Relaxed structures: Fm-3m LaTe(100) on F-43m BP(110)

5 cells of LaTe(100) on 7 of BP(110), with [011] along [001]; the film is strained by −1.0% and −2.0% in the plane and +0.6% along its normal. The learned potential PET-MAD placed the film on the substrate, for up to three pairs of terminations. DFT then relaxed up to 6 Å on each side of the interface, with the rest of the substrate held and the rest of the film rigid, and the same atoms of each slab alone.

The interface (98 B, 20 La, 98 P and 20 Te atoms), relaxed in r2SCAN+rVV10:
236
Lattice="0 4.527 0 -22.4073 0 0 0 0 48" pbc="T T F"
P -19.206 1.087 6.959
P -16.005 1.087 6.959
P -12.804 1.087 6.959
P -9.603 1.087 6.959
P -6.402 1.087 6.959
P -3.201 1.087 6.959
P 0 1.087 6.959
B -20.806 2.029 7.43
B -17.605 2.029 7.43
B -14.404 2.029 7.43
B -11.203 2.029 7.43
B -8.002 2.029 7.43
B -4.801 2.029 7.43
B -1.6 2.029 7.43
B -19.206 0.004 8.678
B -16.005 0.004 8.678
B -12.804 0.004 8.678
B -9.603 0.004 8.678
B -6.402 0.004 8.678
B -3.201 0.004 8.678
B 0 0.004 8.678
P -20.807 3.427 8.701
P -17.605 3.427 8.701
P -14.405 3.427 8.701
P -11.204 3.427 8.701
P -8.002 3.427 8.701
P -4.801 3.427 8.701
P -1.6 3.427 8.701
P -19.206 1.128 10.298
P -16.004 1.128 10.298
P -12.803 1.128 10.298
P -9.602 1.128 10.298
P -6.401 1.128 10.298
P -3.2 1.128 10.298
P 0.001 1.128 10.298
B -20.806 2.262 10.311
B -17.605 2.262 10.311
B -14.404 2.262 10.311
B -11.203 2.262 10.311
B -8.002 2.262 10.311
B -4.801 2.262 10.311
B -1.6 2.262 10.311
B -19.206 0 11.905
B -16.005 0 11.905
B -12.804 0 11.905
B -9.603 0 11.905
B -6.402 0 11.905
B -3.201 0 11.905
B 0 0 11.905
P -20.807 3.395 11.905
P -17.606 3.395 11.905
P -14.405 3.395 11.905
P -11.204 3.395 11.905
P -8.003 3.395 11.905
P -4.802 3.395 11.905
P -1.601 3.395 11.905
P -19.206 1.132 13.505
P -16.005 1.132 13.505
P -12.804 1.132 13.505
P -9.603 1.132 13.505
P -6.402 1.132 13.505
P -3.201 1.132 13.505
P 0 1.132 13.505
B -20.807 2.264 13.505
B -17.606 2.264 13.505
B -14.405 2.264 13.505
B -11.204 2.264 13.505
B -8.003 2.264 13.505
B -4.802 2.264 13.505
B -1.601 2.264 13.505
B -19.206 0 15.105
B -16.005 0 15.105
B -12.804 0 15.105
B -9.603 0 15.105
B -6.402 0 15.105
B -3.201 0 15.105
B 0 0 15.105
P -20.807 3.395 15.105
P -17.606 3.395 15.105
P -14.405 3.395 15.105
P -11.204 3.395 15.105
P -8.003 3.395 15.105
P -4.802 3.395 15.105
P -1.601 3.395 15.105
P -19.206 1.132 16.706
P -16.005 1.132 16.706
P -12.804 1.132 16.706
P -9.603 1.132 16.706
P -6.402 1.132 16.706
P -3.201 1.132 16.706
P 0 1.132 16.706
B -20.807 2.264 16.706
B -17.606 2.264 16.706
B -14.405 2.264 16.706
B -11.204 2.264 16.706
B -8.003 2.264 16.706
B -4.802 2.264 16.706
B -1.601 2.264 16.706
B -19.206 0 18.307
B -16.005 0 18.307
B -12.804 0 18.307
B -9.603 0 18.307
B -6.402 0 18.307
B -3.201 0 18.307
B 0 0 18.307
P -20.807 3.395 18.307
P -17.606 3.395 18.307
P -14.405 3.395 18.307
P -11.204 3.395 18.307
P -8.003 3.395 18.307
P -4.802 3.395 18.307
P -1.601 3.395 18.307
P -19.206 1.132 19.907
P -16.005 1.132 19.907
P -12.804 1.132 19.907
P -9.603 1.132 19.907
P -6.402 1.132 19.907
P -3.201 1.132 19.907
P 0 1.132 19.907
B -20.807 2.264 19.907
B -17.606 2.264 19.907
B -14.405 2.264 19.907
B -11.204 2.264 19.907
B -8.003 2.264 19.907
B -4.802 2.264 19.907
B -1.601 2.264 19.907
B -19.206 0 21.508
B -16.005 0 21.508
B -12.804 0 21.508
B -9.603 0 21.508
B -6.402 0 21.508
B -3.201 0 21.508
B 0 0 21.508
P -20.807 3.395 21.508
P -17.606 3.395 21.508
P -14.405 3.395 21.508
P -11.204 3.395 21.508
P -8.003 3.395 21.508
P -4.802 3.395 21.508
P -1.601 3.395 21.508
P -19.2 1.137 23.105
P -16 1.134 23.125
P -12.813 1.136 23.113
P -9.603 1.139 23.099
P -6.393 1.135 23.113
P -3.206 1.133 23.126
P -0.006 1.137 23.106
B -20.807 2.259 23.106
B -17.597 2.269 23.112
B -14.408 2.275 23.127
B -11.212 2.262 23.096
B -7.995 2.261 23.096
B -4.798 2.275 23.126
B -1.609 2.268 23.111
B -15.997 0.024 24.749
B -12.812 0.012 24.716
B -6.394 0.012 24.717
B -3.21 0.024 24.749
P -20.806 3.397 24.704
P -17.587 3.399 24.721
P -11.218 3.397 24.688
P -7.989 3.396 24.687
P -1.62 3.398 24.721
B -19.2 4.511 24.691
B -9.603 4.5 24.673
B -0.007 4.51 24.691
P -14.407 3.405 24.754
P -4.8 3.404 24.754
B -11.21 2.234 26.245
B -7.997 2.233 26.245
P -12.813 1.142 26.348
P -6.394 1.142 26.349
P -19.196 1.159 26.293
P -9.604 1.162 26.258
P -0.011 1.159 26.292
B -20.807 2.237 26.279
B -17.593 2.254 26.308
B -1.614 2.254 26.308
P -15.986 1.141 26.403
P -3.22 1.141 26.403
B -14.397 2.288 26.38
B -4.81 2.288 26.38
B -9.604 4.323 27.543
B -19.204 4.317 27.588
B -0.002 4.317 27.588
B -12.772 4.441 27.8
B -6.436 4.442 27.802
P -17.598 3.395 27.935
P -11.192 3.368 27.859
P -8.015 3.367 27.858
P -1.609 3.396 27.934
B -16.008 4.498 27.922
B -3.198 4.5 27.924
P -20.807 3.361 27.966
P -14.379 3.417 28.072
P -4.828 3.417 28.072
La -16.251 2.992 30.395
La -2.955 2.991 30.393
La -12.044 3.022 30.489
La -7.158 3.022 30.485
La -20.807 3.021 30.913
Te -9.602 0.782 30.98
Te -18.553 0.759 31.079
Te -0.652 0.759 31.079
Te -14.141 0.752 31.236
Te -5.063 0.751 31.238
La -9.603 0.802 34.234
Te -16.325 3.061 34.2
Te -11.841 3.064 34.187
Te -7.365 3.064 34.187
Te -2.88 3.061 34.202
La -18.548 0.798 34.328
La -0.658 0.798 34.328
Te -20.806 3.062 34.256
La -14.085 0.8 34.361
La -5.122 0.8 34.361
Te -18.564 0.802 37.462
Te -14.083 0.802 37.462
Te -9.601 0.802 37.462
Te -5.12 0.802 37.462
Te -0.638 0.802 37.462
La -20.806 3.065 37.641
La -16.325 3.065 37.641
La -11.843 3.065 37.641
La -7.362 3.065 37.641
La -2.88 3.065 37.641
La -18.561 0.804 40.553
La -14.08 0.804 40.553
La -9.598 0.804 40.553
La -5.117 0.804 40.553
La -0.635 0.804 40.553
Te -20.802 3.066 40.993
Te -16.32 3.066 40.993
Te -11.839 3.066 40.993
Te -7.358 3.066 40.993
Te -2.876 3.066 40.993

The strained slab of Fm-3m LaTe(100) alone (20 La and 20 Te atoms), relaxed in r2SCAN+rVV10:
40
Lattice="0 4.527 0 -22.4073 0 0 0 0 24" pbc="T T F"
Te -18.566 0.882 6.929
Te -14.085 0.882 6.929
Te -9.603 0.882 6.929
Te -5.122 0.882 6.929
Te -0.64 0.882 6.929
La -20.806 3.147 7.399
La -16.325 3.147 7.399
La -11.843 3.147 7.399
La -7.362 3.147 7.399
La -2.881 3.147 7.399
La -18.569 0.882 10.259
La -14.087 0.882 10.259
La -9.606 0.882 10.259
La -5.125 0.882 10.259
La -0.643 0.882 10.259
Te -20.808 3.146 10.517
Te -16.327 3.146 10.517
Te -11.846 3.146 10.517
Te -7.364 3.146 10.517
Te -2.883 3.146 10.517
Te -18.567 0.886 13.54
Te -14.086 0.886 13.54
Te -9.604 0.886 13.54
Te -5.123 0.886 13.54
Te -0.641 0.886 13.54
La -20.809 3.148 13.719
La -16.327 3.148 13.719
La -11.846 3.148 13.719
La -7.364 3.148 13.719
La -2.883 3.148 13.719
La -18.564 0.887 16.63
La -14.082 0.887 16.63
La -9.601 0.887 16.63
La -5.119 0.887 16.63
La -0.638 0.887 16.63
Te -20.805 3.149 17.071
Te -16.323 3.149 17.071
Te -11.842 3.149 17.071
Te -7.36 3.149 17.071
Te -2.879 3.149 17.071
